Relaxed structures from a DFT study of the gas-phase oxidative addition Ru(PhEt) + HCl → RuH(PhEt)Cl; PhEt: ethylbenzene

They can include metastable forms and fragments. Learned potentials proposed many of the starting structures.

A free molecule (8 C, 1 Cl, 11 H and 1 Ru atoms, singlet), relaxed in ωB97X-D3(BJ):
21
pbc="F F F"
Ru 1.212 -0.088 1.12
C -2.608 1.019 -0.034
H -3.278 1.875 -0.201
H -2.405 0.952 1.046
H -3.148 0.112 -0.351
C -1.309 1.211 -0.81
H -1.511 1.283 -1.893
H -0.848 2.168 -0.516
C -0.268 0.137 -0.604
C 1.113 0.448 -0.896
H 1.362 1.443 -1.271
C 2.159 -0.512 -0.745
H 3.184 -0.242 -1.001
C 1.877 -1.743 -0.11
H 2.675 -2.444 0.134
C 0.553 -1.961 0.362
H 0.347 -2.843 0.973
C -0.532 -1.083 0.015
H -1.533 -1.311 0.383
Cl 0.332 1.439 2.566
H 2.623 0.141 1.832

The reactants' complex (8 C, 1 Cl, 11 H and 1 Ru atoms, triplet), relaxed in ωB97X-D3(BJ):
21
pbc="F F F"
Ru 0.09 0.828 1.273
C -2.078 -1.1 -1.105
H -1.851 -1.98 -0.483
H -2.551 -0.345 -0.457
H -2.812 -1.412 -1.866
C -0.819 -0.528 -1.758
H -0.385 -1.275 -2.446
H -1.094 0.339 -2.381
C 0.248 -0.095 -0.773
C 0.785 -1.017 0.172
H 0.406 -2.042 0.202
C 1.784 -0.621 1.102
H 2.171 -1.34 1.827
C 2.274 0.717 1.092
H 3.04 1.028 1.805
C 1.759 1.646 0.141
H 2.125 2.675 0.129
C 0.752 1.24 -0.784
H 0.358 1.958 -1.508
Cl -1.94 0.173 2.526
H -2.264 1.155 3.292
